Relaxed surfaces of LuCuO2 (P63/mmc)

Miller indices refer to the conventional cell with roughly a = 3.4 Å, c = 22.8 Å. A slab's termination, or an adsorbate's site, needn't be the most stable one. Unless it was free, the lattice is the bulk crystal's, which may come from another functional.

A (10-10) slab (16 Cu, 16 Lu and 32 O atoms), relaxed in r2SCAN:
64
Lattice="3.4266 0 0 0 22.7604 0 0 0 28.0995" pbc="T T F"
O 1.713 15.267 7.699
Cu 1.713 17.07 7.728
O 1.713 18.874 7.699
Lu 0 14.458 8.637
Lu 0 19.683 8.637
O 1.713 13.205 9.536
O 1.713 20.936 9.536
O 1.713 1.783 9.742
O 1.713 9.598 9.742
Cu 1.713 11.4 9.702
Cu 1.713 22.741 9.702
O 0 15.245 10.635
Cu 0 17.07 10.64
O 0 18.896 10.635
Lu 0 2.624 10.665
Lu 0 8.756 10.665
Lu 1.713 14.107 11.549
Lu 1.713 20.034 11.549
O 1.713 3.881 11.552
Cu 1.713 5.69 11.627
O 1.713 7.499 11.552
Cu 0 0.016 12.632
O 0 1.837 12.642
O 0 9.543 12.642
Cu 0 11.364 12.632
O 0 13.176 12.605
O 0 20.964 12.605
O 1.713 15.263 13.484
Cu 1.713 17.07 13.463
O 1.713 18.877 13.484
Lu 1.713 2.957 13.583
Lu 1.713 8.424 13.583
Lu 0 14.337 14.516
Lu 0 19.804 14.516
O 0 3.883 14.615
Cu 0 5.69 14.636
O 0 7.497 14.615
O 1.713 1.796 15.494
O 1.713 9.584 15.494
Cu 1.713 11.396 15.467
O 1.713 13.217 15.457
O 1.713 20.924 15.457
Cu 1.713 22.744 15.467
O 0 15.261 16.548
Cu 0 17.07 16.472
O 0 18.879 16.548
Lu 0 2.727 16.551
Lu 0 8.653 16.551
Lu 1.713 14.005 17.435
Lu 1.713 20.136 17.435
O 1.713 3.865 17.465
Cu 1.713 5.69 17.459
O 1.713 7.515 17.465
Cu 0 0.02 18.398
Cu 0 11.361 18.398
O 0 13.163 18.357
O 0 20.978 18.357
O 0 1.825 18.564
O 0 9.556 18.564
Lu 1.713 3.078 19.463
Lu 1.713 8.302 19.463
O 0 3.887 20.401
Cu 0 5.69 20.372
O 0 7.493 20.401

A (20-21) slab (28 Cu, 28 Lu and 56 O atoms), relaxed in r2SCAN with the first 49 atoms held:
112
Lattice="3.4266 0 0 1.7133 45.6174 0 0 0 27.568" pbc="T T F"
Lu 3.427 30.971 11.625
Cu 1.713 45.231 11.563
O 3.427 1.425 11.681
Lu 1.713 19.551 11.871
O 3.427 37.678 12.062
O 3.427 9.159 12.185
Cu 3.427 39.489 12.18
Cu 3.427 10.97 12.303
O 1.713 26.258 12.309
O 3.427 41.3 12.298
O 3.427 12.781 12.421
Cu 1.713 28.068 12.427
O 1.713 29.879 12.545
Lu 1.713 2.389 12.735
O 3.427 20.515 12.926
Cu 3.427 22.326 13.044
Lu 1.713 36.586 12.982
Lu 1.713 8.066 13.105
O 3.427 24.137 13.162
Lu 1.713 42.263 13.352
O 1.713 14.773 13.543
Cu 1.713 16.584 13.661
O 3.427 31.871 13.666
O 3.427 3.352 13.789
O 1.713 18.395 13.779
Cu 3.427 33.682 13.784
Cu 3.427 5.163 13.907
O 3.427 35.493 13.902
O 3.427 6.974 14.025
Lu 1.713 25.101 14.216
O 3.427 43.227 14.406
Lu 3.427 13.681 14.463
Cu 3.427 45.038 14.524
O 1.713 1.232 14.642
Lu 1.713 30.778 14.586
Lu 3.427 19.358 14.833
O 1.713 37.485 15.023
O 1.713 8.966 15.147
Cu 1.713 39.296 15.141
Cu 1.713 10.777 15.265
O 3.427 26.065 15.27
O 1.713 41.107 15.259
O 1.713 12.588 15.383
Cu 3.427 27.875 15.388
O 3.427 29.686 15.506
Lu 3.427 2.196 15.697
O 1.713 20.322 15.887
Lu 3.427 36.393 15.943
Cu 1.713 22.133 16.005
O 1.713 15.202 7.73
Cu 1.713 17 7.875
O 1.713 18.808 7.954
Lu 3.427 14.286 8.578
O 1.713 1.839 8.817
Lu 3.427 19.553 8.936
O 1.713 37.801 9.234
O 1.713 9.395 9.338
Cu 1.713 11.19 9.439
O 1.713 13.008 9.413
Cu 1.713 39.609 9.389
O 1.713 41.413 9.497
Lu 3.427 2.446 9.744
O 1.713 20.708 9.971
Lu 3.427 36.881 10.074
Lu 3.427 8.442 10.179
Cu 1.713 22.504 10.215
O 1.713 24.311 10.319
Lu 3.427 42.288 10.393
O 3.427 14.962 10.617
Cu 3.427 16.768 10.712
O 1.713 31.958 10.807
O 1.713 3.628 10.937
O 3.427 18.577 10.851
Cu 1.713 33.781 10.948
O 1.713 7.219 11.038
O 1.713 35.614 10.968
Cu 1.713 5.403 11.075
Lu 3.427 25.115 11.272
O 1.713 43.418 11.43
Lu 1.713 13.8 11.474
Lu 3.427 7.91 16.077
O 1.713 23.932 16.098
Lu 3.427 42.274 16.294
O 3.427 14.574 16.534
Cu 3.427 16.381 16.56
O 1.713 31.733 16.605
Cu 1.713 33.572 16.623
O 1.713 3.179 16.738
O 3.427 18.189 16.743
O 1.713 35.388 16.757
Cu 1.713 4.983 16.865
O 1.713 6.793 16.963
Lu 3.427 25.116 17.201
O 1.713 43.058 17.262
Lu 1.713 13.287 17.388
Cu 1.713 44.868 17.381
Lu 3.427 30.491 17.493
O 3.427 1.05 17.633
Lu 1.713 19.287 17.779
Cu 3.427 21.855 17.85
O 3.427 8.773 18.137
Cu 3.427 10.584 18.127
O 1.713 25.927 18.099
Cu 1.713 27.744 18.179
O 3.427 12.391 18.251
O 1.713 29.546 18.325
Lu 1.713 2.197 18.637
O 3.427 20.188 18.672
Lu 1.713 7.484 18.987
O 3.427 2.99 19.611
Cu 3.427 4.793 19.706
O 3.427 6.596 19.857

A (10-11) slab (32 Cu, 32 Lu and 64 O atoms), relaxed in r2SCAN:
128
Lattice="6.8533 0 0 1.7133 22.953 0 0 0 27.0106" pbc="T T F"
O 3.426 15.352 7.686
O 6.854 15.351 7.686
Cu 3.434 17.135 7.943
Cu 6.846 17.134 7.943
O 6.853 1.538 8.149
O 3.426 1.82 8.053
O 3.436 18.931 8.136
O 6.845 18.931 8.136
Lu 1.713 14.416 8.504
Lu 5.14 14.42 8.507
Lu 1.758 2.423 9.024
Lu 5.094 2.423 9.024
O 3.426 9.466 9.016
O 6.853 9.466 9.017
Cu 1.713 22.892 9.014
Lu 1.714 19.594 9.145
Lu 5.14 19.655 9.129
Cu 3.428 11.258 9.191
Cu 6.852 11.259 9.192
O 3.429 13.071 9.242
O 6.851 13.071 9.243
Lu 1.713 8.514 9.829
Lu 5.14 8.515 9.829
O 6.853 3.57 10.112
O 3.426 3.584 10.18
O 3.414 20.773 10.22
O 6.867 20.773 10.22
Cu 6.853 5.351 10.419
Cu 3.426 5.365 10.456
O 3.427 7.173 10.56
O 6.853 7.161 10.556
O 1.714 14.955 10.58
O 5.14 14.965 10.583
Cu 3.428 22.52 10.647
Cu 6.851 22.52 10.647
Cu 1.714 16.763 10.801
Cu 5.14 16.781 10.781
O 1.75 1.363 10.949
O 5.103 1.363 10.949
O 1.714 18.573 11.028
O 5.14 18.599 10.996
Lu 3.428 13.716 11.355
Lu 6.852 13.717 11.355
O 1.711 9.056 11.89
O 5.142 9.057 11.891
Lu 3.426 2.408 12
Lu 6.853 2.378 11.954
Cu 1.711 10.864 12.1
Cu 5.142 10.865 12.102
Lu 3.431 19.55 12.101
Lu 6.85 19.55 12.101
O 1.713 12.667 12.286
O 5.14 12.669 12.289
Lu 3.426 7.831 12.684
Lu 6.853 7.823 12.681
O 1.692 3.193 13.132
O 5.161 3.193 13.132
O 1.714 20.397 13.207
O 5.14 20.402 13.222
Cu 1.701 4.988 13.373
Cu 5.152 4.987 13.373
O 3.426 14.637 13.411
O 6.854 14.638 13.411
Cu 1.713 22.181 13.51
Cu 5.14 22.19 13.501
O 1.714 6.781 13.6
O 5.139 6.781 13.599
Cu 3.439 16.431 13.638
Cu 6.842 16.431 13.638
O 3.426 1.022 13.804
O 6.853 1.016 13.788
O 3.448 18.225 13.878
O 6.833 18.225 13.878
Lu 1.713 13.588 14.326
Lu 5.14 13.595 14.33
O 6.853 8.749 14.722
O 3.427 8.751 14.724
Lu 1.709 1.869 14.91
Lu 5.144 1.868 14.91
Cu 3.429 10.554 14.911
Cu 6.851 10.553 14.909
Lu 1.714 19.01 15.011
O 3.429 12.363 15.12
O 6.851 12.362 15.12
Lu 5.14 19.04 15.057
Lu 1.712 7.702 15.656
Lu 5.141 7.701 15.656
O 3.426 2.846 15.983
O 6.853 2.82 16.015
O 3.39 20.055 16.061
O 6.891 20.055 16.061
Cu 6.853 4.638 16.23
Cu 3.426 4.656 16.21
O 3.426 6.464 16.43
O 6.854 6.453 16.427
Cu 3.425 21.852 16.364
Cu 6.856 21.852 16.363
O 1.713 14.246 16.451
O 5.14 14.257 16.455
Cu 1.713 16.053 16.555
Cu 5.14 16.067 16.592
O 1.726 0.646 16.791
O 5.126 0.645 16.791
O 1.714 17.835 16.83
O 5.14 17.848 16.898
Lu 3.427 12.904 17.182
Lu 6.853 12.903 17.181
O 1.711 8.347 17.768
O 5.142 8.347 17.768
Cu 1.712 10.16 17.819
Cu 5.141 10.16 17.819
Lu 3.426 1.825 17.866
Lu 6.853 1.763 17.882
O 1.714 11.953 17.994
O 5.14 11.953 17.994
Lu 3.382 18.995 17.986
Lu 6.899 18.995 17.986
Cu 5.141 21.479 17.996
Lu 3.427 7.002 18.507
Lu 6.853 6.998 18.504
O 1.704 2.487 18.875
O 5.148 2.487 18.875
O 5.14 19.88 18.862
O 1.714 19.598 18.958
Cu 1.706 4.284 19.068
Cu 5.147 4.284 19.068
O 1.714 6.067 19.325
O 5.14 6.067 19.325

A (21-30) slab (40 Cu, 40 Lu and 80 O atoms), relaxed in r2SCAN:
160
Lattice="9.0661 0 0 0 22.7604 0 0 0 26.8302" pbc="T T F"
O 2.031 15.265 7.634
O 2.031 18.876 7.634
Cu 2.032 17.07 7.668
Lu 3.829 14.252 8.168
Lu 3.829 19.888 8.168
O 5.876 1.878 8.417
O 5.876 9.502 8.417
O 5.568 13.091 8.41
O 5.568 21.05 8.41
Cu 5.728 0.077 8.46
Cu 5.728 11.304 8.46
O 7.785 15.283 8.843
O 7.785 18.857 8.843
Cu 7.811 17.07 8.906
Lu 7.682 2.845 8.978
Lu 7.682 8.535 8.978
O 0.424 3.902 9.157
Cu 0.376 5.69 9.206
O 0.424 7.478 9.157
Lu 0.665 14.573 9.155
Lu 0.665 19.568 9.155
O 2.523 13.242 9.453
O 2.523 20.899 9.453
Cu 2.599 11.435 9.649
Cu 2.599 22.705 9.649
O 2.607 1.725 9.705
O 2.607 9.655 9.705
O 4.525 15.248 9.869
Cu 4.5 17.07 9.907
O 4.525 18.892 9.869
Lu 4.528 2.524 9.968
Lu 4.528 8.857 9.968
Lu 6.53 14.102 10.081
Lu 6.53 20.039 10.081
O 6.415 3.868 10.305
O 6.415 7.512 10.305
Cu 6.475 5.69 10.38
O 8.524 13.193 10.514
O 8.524 20.948 10.514
Cu 8.466 11.389 10.622
Cu 8.466 22.752 10.622
O 8.391 1.811 10.653
O 8.391 9.569 10.653
Lu 1.328 2.953 10.883
Lu 1.328 8.427 10.883
O 1.352 15.266 11.05
Cu 1.362 17.07 11.083
O 1.352 18.875 11.05
O 3.32 3.887 11.293
Cu 3.352 5.69 11.34
O 3.32 7.493 11.293
Lu 3.264 14.121 11.381
Lu 3.264 20.019 11.381
O 5.2 1.792 11.847
O 5.2 9.589 11.847
Cu 5.198 11.403 11.813
O 5.22 13.209 11.753
O 5.22 20.932 11.753
Cu 5.198 22.737 11.813
O 7.149 15.246 12.022
Cu 7.157 17.07 11.98
O 7.149 18.895 12.022
Lu 7.141 2.873 12.196
Lu 7.141 8.507 12.196
O 9.065 3.875 12.527
Cu 9.029 5.69 12.525
O 9.065 7.505 12.527
Lu 9.039 14.176 12.469
Lu 9.039 19.964 12.469
Cu 1.96 0.057 12.816
O 1.958 1.873 12.838
O 1.958 9.507 12.838
Cu 1.96 11.323 12.816
O 1.939 13.145 12.842
O 1.939 20.996 12.842
O 3.868 15.26 13.173
Cu 3.841 17.07 13.172
O 3.868 18.88 13.173
Lu 3.844 2.95 13.273
Lu 3.844 8.43 13.273
Lu 5.87 14.33 13.557
Lu 5.87 19.81 13.557
O 5.846 3.88 13.657
Cu 5.873 5.69 13.659
O 5.846 7.5 13.657
O 7.775 1.765 13.988
O 7.775 9.615 13.988
Cu 7.754 11.437 14.014
O 7.756 13.253 13.992
O 7.756 20.887 13.992
Cu 7.754 22.704 14.014
O 0.649 15.255 14.303
Cu 0.684 17.07 14.305
O 0.649 18.886 14.303
Lu 0.675 2.796 14.361
Lu 0.675 8.584 14.361
Lu 2.572 14.253 14.634
Lu 2.572 19.888 14.634
O 2.565 3.865 14.808
O 2.565 7.515 14.808
Cu 2.557 5.69 14.85
Cu 4.516 0.023 15.017
Cu 4.516 11.357 15.017
O 4.513 13.172 14.983
O 4.513 20.969 14.983
O 4.494 1.829 15.078
O 4.494 9.552 15.078
Lu 6.45 2.741 15.449
Lu 6.45 8.639 15.449
O 6.394 15.267 15.537
Cu 6.362 17.07 15.49
O 6.394 18.874 15.537
Cu 8.352 5.69 15.748
O 8.362 3.886 15.78
O 8.362 7.495 15.78
Lu 8.385 14.333 15.947
Lu 8.385 19.808 15.947
Cu 1.247 0.009 16.208
Cu 1.247 11.371 16.208
O 1.323 13.191 16.177
O 1.323 20.949 16.177
O 1.19 1.813 16.317
O 1.19 9.567 16.317
O 3.299 15.248 16.525
Cu 3.238 17.07 16.45
O 3.299 18.893 16.525
Lu 3.184 2.721 16.75
Lu 3.184 8.659 16.75
Cu 5.214 5.69 16.923
Lu 5.186 13.904 16.862
Lu 5.186 20.237 16.862
O 5.189 3.868 16.961
O 5.189 7.512 16.961
O 7.107 13.105 17.126
O 7.107 21.036 17.126
Cu 7.115 0.055 17.181
Cu 7.115 11.325 17.181
O 7.19 1.862 17.377
O 7.19 9.519 17.377
Cu 0.271 17.07 17.624
Lu 9.049 3.193 17.676
Lu 9.049 8.188 17.676
O 0.224 15.282 17.673
O 0.224 18.858 17.673
Cu 1.902 5.69 17.924
Lu 2.031 14.225 17.852
Lu 2.031 19.915 17.852
O 1.929 3.903 17.987
O 1.929 7.477 17.987
O 4.146 1.71 18.42
O 4.146 9.67 18.42
Cu 3.986 11.457 18.37
O 3.837 13.258 18.413
O 3.837 20.882 18.413
Cu 3.986 22.684 18.37
Lu 5.885 2.872 18.662
Lu 5.885 8.508 18.662
O 7.682 3.885 19.196
Cu 7.682 5.69 19.163
O 7.682 7.496 19.196
